Relaxed structures from a DFT study of CH3C(CH3)NC(CH3)NC(CH2)CH2 adsorbed on Cu(111)

They can include metastable forms and reference structures, such as a clean host or a free molecule. Learned potentials proposed many of the starting structures, and made any amorphous part.

A slab (C8Cu100H13N2), relaxed in rev-vdW-DF2 with the first 50 atoms held:
123
Lattice="12.7551 0 0 -6.3776 11.0463 0 0 0 25" pbc="T T F"
Cu 1.275 0.736 6
Cu 3.826 0.736 6
Cu 6.378 0.736 6
Cu 8.929 0.736 6
Cu 11.48 0.736 6
Cu 0 2.946 6
Cu 2.551 2.946 6
Cu 5.102 2.946 6
Cu 7.653 2.946 6
Cu 10.204 2.946 6
Cu -1.276 5.155 6
Cu 1.275 5.155 6
Cu 3.826 5.155 6
Cu 6.378 5.155 6
Cu 8.929 5.155 6
Cu -2.551 7.364 6
Cu 0 7.364 6
Cu 2.551 7.364 6
Cu 5.102 7.364 6
Cu 7.653 7.364 6
Cu -3.827 9.573 6
Cu -1.276 9.573 6
Cu 1.275 9.573 6
Cu 3.826 9.573 6
Cu 6.378 9.573 6
Cu 0 0 8.083
Cu 2.551 0 8.083
Cu 5.102 0 8.083
Cu 7.653 0 8.083
Cu 10.204 0 8.083
Cu -1.276 2.209 8.083
Cu 1.276 2.209 8.083
Cu 3.826 2.209 8.083
Cu 6.378 2.209 8.083
Cu 8.929 2.209 8.083
Cu -2.551 4.418 8.083
Cu 0 4.418 8.083
Cu 2.551 4.418 8.083
Cu 5.102 4.418 8.083
Cu 7.653 4.418 8.083
Cu -3.827 6.628 8.083
Cu -1.276 6.628 8.083
Cu 1.275 6.628 8.083
Cu 3.826 6.628 8.083
Cu 6.378 6.628 8.083
Cu -5.102 8.837 8.083
Cu -2.551 8.837 8.083
Cu 0 8.837 8.083
Cu 2.551 8.837 8.083
Cu 5.102 8.837 8.083
Cu -0.008 1.472 10.146
Cu 2.551 1.478 10.141
Cu 5.102 1.477 10.144
Cu 1.273 3.691 10.135
Cu 3.826 3.692 10.142
Cu -0.006 5.894 10.139
Cu 2.544 5.899 10.148
Cu 5.09 5.899 10.134
Cu -3.829 8.099 10.145
Cu -1.277 8.098 10.142
Cu 1.273 8.102 10.146
Cu 3.817 8.105 10.149
Cu 6.369 8.098 10.143
Cu -5.105 10.307 10.143
Cu -2.552 10.311 10.145
Cu 0.002 10.313 10.142
Cu 2.547 10.313 10.139
Cu 5.093 10.313 10.15
Cu 7.654 1.496 10.166
Cu 10.201 1.497 10.183
Cu -1.305 3.675 10.175
Cu 6.391 3.679 10.166
Cu -2.571 5.881 10.166
Cu 7.663 5.88 10.166
Cu 8.923 3.683 10.277
Cu 1.288 0.733 12.185
Cu 3.816 0.735 12.21
Cu 6.346 0.705 12.196
Cu 8.921 0.698 12.179
Cu 11.508 0.7 12.225
Cu 0.046 2.947 12.179
Cu 5.049 2.946 12.199
Cu 2.548 2.952 12.208
Cu -1.247 5.178 12.183
Cu 1.275 5.165 12.213
Cu 3.803 5.167 12.217
Cu 6.316 5.193 12.161
Cu -2.539 7.406 12.198
Cu 0.001 7.373 12.213
Cu 2.54 7.37 12.22
Cu 5.082 7.379 12.215
Cu 7.631 7.405 12.198
Cu -3.829 9.583 12.209
Cu -1.28 9.576 12.212
Cu 1.267 9.567 12.212
Cu 3.817 9.569 12.217
Cu 6.375 9.571 12.209
Cu 7.55 2.905 12.316
Cu 10.295 2.898 12.338
Cu 8.922 5.255 12.316
N 9.899 2.993 14.308
C 7.476 2.996 14.43
C 8.682 3.736 14.43
C 8.798 5.152 14.412
H 7.531 1.946 14.729
H 6.563 3.522 14.718
H -3.001 5.568 14.739
H 7.915 5.72 14.717
H 1.786 0.98 14.826
H 1.131 3.546 14.976
N 11.498 1.587 15.25
H -5.862 10.843 15.277
C 10.434 2.447 15.358
C 0.973 0.757 15.541
C -0.035 1.859 15.533
C 0.472 3.243 15.813
H -0.334 3.985 15.888
H 1.442 0.689 16.538
C 9.867 2.569 16.747
H 1.089 3.259 16.724
H 9.088 3.338 16.802
H 9.437 1.603 17.052
H 10.675 2.803 17.456

A slab (C8Cu100H13N2), relaxed in rev-vdW-DF2 with the first 50 atoms held:
123
Lattice="12.7551 0 0 -6.3776 11.0463 0 0 0 25" pbc="T T F"
Cu 1.275 0.736 6
Cu 3.826 0.736 6
Cu 6.378 0.736 6
Cu 8.929 0.736 6
Cu 11.48 0.736 6
Cu 0 2.946 6
Cu 2.551 2.946 6
Cu 5.102 2.946 6
Cu 7.653 2.946 6
Cu 10.204 2.946 6
Cu -1.276 5.155 6
Cu 1.275 5.155 6
Cu 3.826 5.155 6
Cu 6.378 5.155 6
Cu 8.929 5.155 6
Cu -2.551 7.364 6
Cu 0 7.364 6
Cu 2.551 7.364 6
Cu 5.102 7.364 6
Cu 7.653 7.364 6
Cu -3.827 9.573 6
Cu -1.276 9.573 6
Cu 1.275 9.573 6
Cu 3.826 9.573 6
Cu 6.378 9.573 6
Cu 0 0 8.083
Cu 2.551 0 8.083
Cu 5.102 0 8.083
Cu 7.653 0 8.083
Cu 10.204 0 8.083
Cu -1.276 2.209 8.083
Cu 1.276 2.209 8.083
Cu 3.826 2.209 8.083
Cu 6.378 2.209 8.083
Cu 8.929 2.209 8.083
Cu -2.551 4.418 8.083
Cu 0 4.418 8.083
Cu 2.551 4.418 8.083
Cu 5.102 4.418 8.083
Cu 7.653 4.418 8.083
Cu -3.827 6.628 8.083
Cu -1.276 6.628 8.083
Cu 1.275 6.628 8.083
Cu 3.826 6.628 8.083
Cu 6.378 6.628 8.083
Cu -5.102 8.837 8.083
Cu -2.551 8.837 8.083
Cu 0 8.837 8.083
Cu 2.551 8.837 8.083
Cu 5.102 8.837 8.083
Cu 0.003 1.475 10.139
Cu 2.547 1.467 10.131
Cu 5.089 1.477 10.144
Cu 7.643 1.479 10.141
Cu 10.204 1.48 10.14
Cu -1.277 3.689 10.144
Cu 6.369 3.688 10.146
Cu 8.923 3.688 10.148
Cu -2.554 5.899 10.147
Cu 7.645 5.899 10.147
Cu -3.83 8.106 10.149
Cu -1.28 8.103 10.142
Cu 6.375 8.104 10.138
Cu -5.104 10.309 10.146
Cu -2.559 10.309 10.148
Cu -0.012 10.314 10.135
Cu 2.552 10.312 10.145
Cu 5.1 10.309 10.146
Cu 1.274 3.706 10.161
Cu 3.817 3.705 10.165
Cu 0.012 5.889 10.165
Cu 5.077 5.888 10.168
Cu 1.29 8.089 10.174
Cu 3.805 8.096 10.178
Cu 2.548 5.895 10.27
Cu 1.265 0.727 12.212
Cu 3.818 0.727 12.216
Cu 6.365 0.746 12.21
Cu 8.917 0.765 12.179
Cu 11.478 0.751 12.201
Cu -0.033 2.919 12.193
Cu 2.537 2.888 12.155
Cu 5.119 2.916 12.202
Cu 7.65 2.952 12.214
Cu 10.19 2.953 12.207
Cu -1.323 5.159 12.204
Cu 6.408 5.158 12.205
Cu 8.92 5.163 12.217
Cu -2.566 7.376 12.218
Cu -0.041 7.393 12.187
Cu 5.135 7.394 12.175
Cu 7.655 7.376 12.215
Cu -3.834 9.577 12.22
Cu -1.292 9.585 12.215
Cu 1.243 9.629 12.177
Cu 3.84 9.636 12.22
Cu 6.379 9.586 12.213
Cu 1.187 5.111 12.312
Cu 3.9 5.102 12.317
Cu 2.546 7.486 12.321
N 2.692 7.104 14.285
C 3.868 4.989 14.44
C 1.341 5.09 14.4
C 2.637 5.68 14.422
H 3.855 3.934 14.723
H 1.276 4.048 14.721
H 4.761 5.548 14.73
H 0.515 5.726 14.731
H 8.657 1.117 14.802
H 0.325 10.387 15.04
H 10.312 0.553 15.204
N 3.189 9.192 15.185
C 2.943 7.849 15.319
C 9.257 0.502 15.499
C 2.384 10.14 15.504
C 0.937 9.932 15.842
H 0.664 8.872 15.911
H 9.125 0.947 16.5
C 3.142 7.309 16.71
H 2.809 6.269 16.794
H 0.673 10.453 16.776
H 4.209 7.364 16.975
H 2.596 7.936 17.431

A slab (C8Cu100H13N2), relaxed in rev-vdW-DF2 with the first 50 atoms held:
123
Lattice="12.7551 0 0 -6.3776 11.0463 0 0 0 25" pbc="T T F"
Cu 1.275 0.736 6
Cu 3.826 0.736 6
Cu 6.378 0.736 6
Cu 8.929 0.736 6
Cu 11.48 0.736 6
Cu 0 2.946 6
Cu 2.551 2.946 6
Cu 5.102 2.946 6
Cu 7.653 2.946 6
Cu 10.204 2.946 6
Cu -1.276 5.155 6
Cu 1.275 5.155 6
Cu 3.826 5.155 6
Cu 6.378 5.155 6
Cu 8.929 5.155 6
Cu -2.551 7.364 6
Cu 0 7.364 6
Cu 2.551 7.364 6
Cu 5.102 7.364 6
Cu 7.653 7.364 6
Cu -3.827 9.573 6
Cu -1.276 9.573 6
Cu 1.275 9.573 6
Cu 3.826 9.573 6
Cu 6.378 9.573 6
Cu 0 0 8.083
Cu 2.551 0 8.083
Cu 5.102 0 8.083
Cu 7.653 0 8.083
Cu 10.204 0 8.083
Cu -1.276 2.209 8.083
Cu 1.276 2.209 8.083
Cu 3.826 2.209 8.083
Cu 6.378 2.209 8.083
Cu 8.929 2.209 8.083
Cu -2.551 4.418 8.083
Cu 0 4.418 8.083
Cu 2.551 4.418 8.083
Cu 5.102 4.418 8.083
Cu 7.653 4.418 8.083
Cu -3.827 6.628 8.083
Cu -1.276 6.628 8.083
Cu 1.275 6.628 8.083
Cu 3.826 6.628 8.083
Cu 6.378 6.628 8.083
Cu -5.102 8.837 8.083
Cu -2.551 8.837 8.083
Cu 0 8.837 8.083
Cu 2.551 8.837 8.083
Cu 5.102 8.837 8.083
Cu -0.009 1.477 10.14
Cu 7.655 1.476 10.129
Cu 10.195 1.476 10.14
Cu -1.291 3.683 10.138
Cu 1.265 3.684 10.147
Cu 3.817 3.686 10.143
Cu 6.378 3.679 10.131
Cu -0.011 5.899 10.14
Cu 2.542 5.898 10.149
Cu 5.097 5.9 10.14
Cu 1.266 8.105 10.143
Cu 3.823 8.107 10.145
Cu 2.543 10.313 10.146
Cu 5.097 10.311 10.143
Cu 2.554 1.472 10.157
Cu 5.079 1.463 10.159
Cu 8.923 3.704 10.161
Cu -2.576 5.889 10.166
Cu 7.663 5.903 10.178
Cu -3.828 8.112 10.164
Cu -1.301 8.116 10.194
Cu 6.4 8.09 10.18
Cu -5.095 10.31 10.156
Cu -2.545 10.318 10.232
Cu -0.019 10.303 10.156
Cu 8.929 0.738 12.21
Cu 11.458 0.745 12.215
Cu 1.22 0.781 12.184
Cu 6.405 0.77 12.159
Cu 7.633 2.921 12.197
Cu 10.201 2.925 12.197
Cu -0.019 2.957 12.213
Cu 2.521 2.998 12.204
Cu 5.095 2.981 12.188
Cu -1.261 5.133 12.178
Cu 6.332 5.145 12.166
Cu 1.266 5.167 12.218
Cu 3.808 5.172 12.21
Cu -2.552 7.324 12.205
Cu 0.012 7.343 12.202
Cu 2.549 7.366 12.215
Cu 5.085 7.371 12.205
Cu -3.92 9.605 12.224
Cu 1.312 9.57 12.203
Cu 3.815 9.579 12.218
Cu 6.317 9.597 12.207
Cu 3.793 0.848 12.298
Cu 8.875 5.059 12.346
Cu 7.629 7.376 12.287
Cu -1.168 9.589 12.325
N -3.914 7.121 13.938
N -3.403 9.35 14.129
C 3.65 0.62 14.347
C 8.744 5.714 14.316
C -2.384 10.268 14.385
H 6.564 5.832 14.525
C -1.038 9.813 14.453
H 2.626 0.849 14.658
H -1.858 5.45 14.663
C -3.42 8.127 14.681
H -0.843 8.78 14.745
H 4.4 1.3 14.761
H -0.275 10.529 14.767
H 9.905 4.006 14.949
C 7.438 5.388 15.029
H 7.287 4.3 15.09
C -2.826 5.099 15.059
H -2.861 5.312 16.145
H 7.454 5.782 16.067
C -2.989 7.953 16.116
H -2.051 7.39 16.203
H -2.851 8.935 16.584
H -3.759 7.399 16.669

A slab (C8Cu100H13N2), relaxed in rev-vdW-DF2 with the first 50 atoms held:
123
Lattice="12.7551 0 0 -6.3776 11.0463 0 0 0 25" pbc="T T F"
Cu 1.275 0.736 6
Cu 3.826 0.736 6
Cu 6.378 0.736 6
Cu 8.929 0.736 6
Cu 11.48 0.736 6
Cu 0 2.946 6
Cu 2.551 2.946 6
Cu 5.102 2.946 6
Cu 7.653 2.946 6
Cu 10.204 2.946 6
Cu -1.276 5.155 6
Cu 1.275 5.155 6
Cu 3.826 5.155 6
Cu 6.378 5.155 6
Cu 8.929 5.155 6
Cu -2.551 7.364 6
Cu 0 7.364 6
Cu 2.551 7.364 6
Cu 5.102 7.364 6
Cu 7.653 7.364 6
Cu -3.827 9.573 6
Cu -1.276 9.573 6
Cu 1.275 9.573 6
Cu 3.826 9.573 6
Cu 6.378 9.573 6
Cu 0 0 8.083
Cu 2.551 0 8.083
Cu 5.102 0 8.083
Cu 7.653 0 8.083
Cu 10.204 0 8.083
Cu -1.276 2.209 8.083
Cu 1.276 2.209 8.083
Cu 3.826 2.209 8.083
Cu 6.378 2.209 8.083
Cu 8.929 2.209 8.083
Cu -2.551 4.418 8.083
Cu 0 4.418 8.083
Cu 2.551 4.418 8.083
Cu 5.102 4.418 8.083
Cu 7.653 4.418 8.083
Cu -3.827 6.628 8.083
Cu -1.276 6.628 8.083
Cu 1.275 6.628 8.083
Cu 3.826 6.628 8.083
Cu 6.378 6.628 8.083
Cu -5.102 8.837 8.083
Cu -2.551 8.837 8.083
Cu 0 8.837 8.083
Cu 2.551 8.837 8.083
Cu 5.102 8.837 8.083
Cu 2.547 1.475 10.136
Cu 5.095 1.48 10.149
Cu 7.64 1.479 10.134
Cu -1.278 3.682 10.144
Cu 1.275 3.679 10.142
Cu 3.824 3.684 10.146
Cu 6.366 3.685 10.149
Cu 8.92 3.679 10.143
Cu -2.555 5.889 10.148
Cu -0.002 5.893 10.146
Cu 2.553 5.895 10.143
Cu 5.097 5.896 10.141
Cu 7.644 5.888 10.139
Cu -3.829 8.099 10.14
Cu -1.277 8.104 10.148
Cu 1.275 8.103 10.147
Cu -2.551 10.319 10.137
Cu 0 10.317 10.145
Cu -0.021 1.461 10.163
Cu 10.212 1.462 10.163
Cu 3.826 8.124 10.169
Cu 6.37 8.128 10.181
Cu -5.13 10.3 10.175
Cu 2.566 10.305 10.167
Cu 5.098 10.312 10.278
Cu 3.824 0.745 12.216
Cu 6.353 0.747 12.216
Cu 1.306 0.759 12.173
Cu 8.863 0.769 12.16
Cu 0.013 2.987 12.194
Cu 2.551 2.953 12.214
Cu 5.09 2.951 12.221
Cu 7.63 2.959 12.214
Cu 10.178 2.989 12.195
Cu 3.818 5.149 12.213
Cu -1.279 5.165 12.213
Cu 1.271 5.156 12.213
Cu 6.368 5.151 12.215
Cu 8.923 5.155 12.214
Cu 2.521 7.335 12.199
Cu 5.095 7.329 12.189
Cu 7.676 7.324 12.186
Cu -2.543 7.358 12.205
Cu -0.011 7.362 12.214
Cu -3.777 9.571 12.172
Cu -1.277 9.578 12.214
Cu 1.23 9.572 12.2
Cu 11.464 0.842 12.306
Cu 3.739 9.533 12.325
Cu 6.463 9.516 12.356
N 6.193 9.855 14.339
C 11.329 0.924 14.413
C 3.786 9.734 14.412
C 4.949 10.557 14.435
H -0.511 1.442 14.697
H 10.4 1.431 14.683
H -4.605 8.125 14.651
H 2.853 10.208 14.726
H 3.919 8.706 14.761
H -3.689 9.607 14.993
H 1.813 0.964 15.287
C -4.521 8.972 15.348
C 6.969 9.769 15.38
C 1.622 1.284 16.321
H 1.241 2.318 16.303
H -4.273 8.609 16.354
N 6.614 10.311 16.596
H 2.585 1.319 16.858
C 0.667 0.381 17.052
H -0.383 1.77 18.292
C 0.198 0.839 18.399
H 12.328 0.076 18.875
H 1.055 1.077 19.048
